Relaxed structures: P4/nmm Ta2Se(001) on Im-3m W(110)

6 cells of Ta2Se(001) on 10 of W(110), with [1-20] along [1-12]; the film is strained by +4.9% and −1.1% in the plane and −0.8% along its normal. The learned potential PET-MAD placed the film on the substrate, for up to three pairs of terminations. DFT then relaxed up to 6 Å on each side of the interface, with the rest of the substrate held and the rest of the film rigid, and the same atoms of each slab alone.

The interface (24 Se, 48 Ta and 60 W atoms), relaxed in r2SCAN+rVV10:
132
Lattice="0 7.7376 0 -9.1188 2.5792 0 0 0 43.2" pbc="T T F"
W -4.559 1.292 6.502
W -1.823 1.292 6.502
W -8.206 3.872 6.502
W -5.47 3.872 6.502
W -2.735 3.872 6.502
W 0.001 3.872 6.502
W -6.382 6.451 6.502
W -3.647 6.451 6.502
W -0.911 6.451 6.502
W -7.294 9.03 6.502
W -9.118 2.58 8.653
W -6.382 2.58 8.653
W -3.646 2.58 8.653
W -0.911 2.58 8.653
W -7.294 5.16 8.653
W -4.558 5.16 8.653
W -1.822 5.16 8.653
W -8.206 7.739 8.653
W -5.47 7.739 8.653
W -2.734 7.739 8.653
W -4.559 1.29 10.881
W -1.824 1.29 10.881
W -8.207 3.869 10.881
W -5.471 3.869 10.881
W -2.736 3.869 10.881
W 0 3.869 10.881
W -6.383 6.448 10.881
W -3.647 6.448 10.881
W -0.912 6.448 10.881
W -7.295 9.027 10.881
W -0.001 0.002 13.105
W -6.382 2.579 13.116
W -3.648 2.58 13.116
W -0.91 2.577 13.106
W -7.289 5.155 13.115
W -4.557 5.161 13.119
W -1.822 5.159 13.108
W -8.207 7.736 13.109
W -5.473 7.735 13.119
W -2.741 7.74 13.114
W -1.836 1.279 15.335
W -8.193 3.877 15.337
W -2.739 3.871 15.333
W -0.923 6.444 15.329
W -9.104 6.451 15.328
W -7.29 9.025 15.335
W -5.462 3.875 15.357
W -6.366 6.448 15.367
W -3.661 6.447 15.366
W -4.568 9.02 15.356
W -0.029 0.014 17.484
W -6.394 2.563 17.506
W -3.633 2.595 17.498
W -0.884 2.566 17.481
W -1.786 5.148 17.504
W -8.243 7.745 17.503
W -7.314 5.141 17.564
W -4.55 5.145 17.616
W -5.477 7.751 17.619
W -2.712 7.753 17.566
Se -5.854 4.009 19.682
Se -4.111 8.886 19.679
Se -2.68 5.899 19.77
Se -7.299 6.98 19.755
Se -1.245 2.842 19.929
Se -8.713 10.04 19.919
Ta -4.991 6.446 20.775
Ta -3.556 3.486 20.878
Ta -8.053 4.724 20.924
Ta -0.423 5.158 20.895
Ta -1.909 8.163 20.911
Ta -6.404 9.393 20.864
Ta -5.756 4.082 22.525
Ta -2.707 5.804 22.548
Ta -7.262 7.081 22.545
Ta -4.208 8.801 22.523
Ta -1.197 2.798 22.603
Ta -8.771 10.085 22.6
Ta -3.464 3.433 24.041
Ta -8.023 4.722 24.041
Ta -0.424 5.152 24.041
Ta -4.984 6.442 24.041
Ta -1.944 8.161 24.041
Ta -6.503 9.451 24.041
Ta -1.184 2.788 25.648
Ta -5.743 4.078 25.648
Ta -2.703 5.797 25.648
Ta -7.263 7.087 25.648
Ta -4.223 8.806 25.648
Ta -8.783 10.096 25.648
Se -3.466 3.429 26.84
Se -8.026 4.719 26.84
Se -0.427 5.148 26.84
Se -4.986 6.438 26.84
Se -1.947 8.157 26.84
Se -6.506 9.447 26.84
Se -1.185 2.785 29.63
Se -5.744 4.074 29.63
Se -2.704 5.794 29.63
Se -7.264 7.084 29.63
Se -4.224 8.803 29.63
Se -8.784 10.093 29.63
Ta -3.461 3.432 30.823
Ta -8.021 4.722 30.823
Ta -0.422 5.152 30.823
Ta -4.981 6.441 30.823
Ta -1.942 8.161 30.823
Ta -6.501 9.45 30.823
Ta -1.183 2.788 32.429
Ta -5.742 4.077 32.429
Ta -2.703 5.797 32.429
Ta -7.262 7.086 32.429
Ta -4.223 8.806 32.429
Ta -8.782 10.095 32.429
Ta -3.463 3.434 33.934
Ta -8.023 4.723 33.934
Ta -0.424 5.153 33.934
Ta -4.983 6.443 33.934
Ta -1.944 8.162 33.934
Ta -6.503 9.452 33.934
Ta -1.187 2.785 35.518
Ta -5.747 4.075 35.518
Ta -2.707 5.794 35.518
Ta -7.266 7.084 35.518
Ta -4.227 8.803 35.518
Ta -8.786 10.093 35.518
Se -3.469 3.431 36.702
Se -8.028 4.721 36.702
Se -0.429 5.151 36.702
Se -4.988 6.44 36.702
Se -1.949 8.159 36.702
Se -6.508 9.449 36.702

The strained slab of P4/nmm Ta2Se(001) alone (24 Se and 48 Ta atoms), relaxed in r2SCAN+rVV10:
72
Lattice="0 7.7376 0 -9.1188 2.5792 0 0 0 30.24" pbc="T T F"
Se -1.166 2.787 6.645
Se -5.725 4.077 6.645
Se -2.686 5.796 6.645
Se -7.245 7.086 6.645
Se -4.205 8.805 6.645
Se -8.765 10.095 6.645
Ta -3.445 3.433 7.839
Ta -8.004 4.722 7.839
Ta -0.405 5.152 7.839
Ta -4.965 6.442 7.839
Ta -1.925 8.161 7.839
Ta -6.484 9.451 7.839
Ta -1.166 2.786 9.441
Ta -5.726 4.076 9.441
Ta -2.686 5.795 9.441
Ta -7.245 7.085 9.441
Ta -4.206 8.804 9.441
Ta -8.765 10.094 9.441
Ta -3.446 3.431 10.927
Ta -8.005 4.72 10.927
Ta -0.406 5.15 10.927
Ta -4.966 6.44 10.927
Ta -1.926 8.159 10.927
Ta -6.486 9.449 10.927
Ta -1.166 2.786 12.534
Ta -5.725 4.076 12.534
Ta -2.686 5.795 12.534
Ta -7.245 7.085 12.534
Ta -4.206 8.805 12.534
Ta -8.765 10.094 12.534
Se -3.449 3.427 13.726
Se -8.008 4.717 13.726
Se -0.409 5.146 13.726
Se -4.968 6.436 13.726
Se -1.929 8.155 13.726
Se -6.488 9.445 13.726
Se -1.167 2.783 16.516
Se -5.726 4.073 16.516
Se -2.687 5.792 16.516
Se -7.246 7.082 16.516
Se -4.207 8.801 16.516
Se -8.766 10.091 16.516
Ta -3.444 3.43 17.708
Ta -8.003 4.72 17.708
Ta -0.404 5.15 17.708
Ta -4.964 6.439 17.708
Ta -1.924 8.159 17.708
Ta -6.483 9.448 17.708
Ta -1.165 2.786 19.314
Ta -5.725 4.075 19.314
Ta -2.685 5.795 19.314
Ta -7.245 7.084 19.314
Ta -4.205 8.804 19.314
Ta -8.764 10.093 19.314
Ta -3.446 3.432 20.82
Ta -8.005 4.721 20.82
Ta -0.406 5.151 20.82
Ta -4.966 6.441 20.82
Ta -1.926 8.16 20.82
Ta -6.485 9.45 20.82
Ta -1.169 2.783 22.404
Ta -5.729 4.073 22.404
Ta -2.689 5.792 22.404
Ta -7.249 7.082 22.404
Ta -4.209 8.801 22.404
Ta -8.768 10.091 22.404
Se -3.451 3.429 23.588
Se -8.01 4.719 23.588
Se -0.411 5.149 23.588
Se -4.971 6.438 23.588
Se -1.931 8.158 23.588
Se -6.49 9.447 23.588
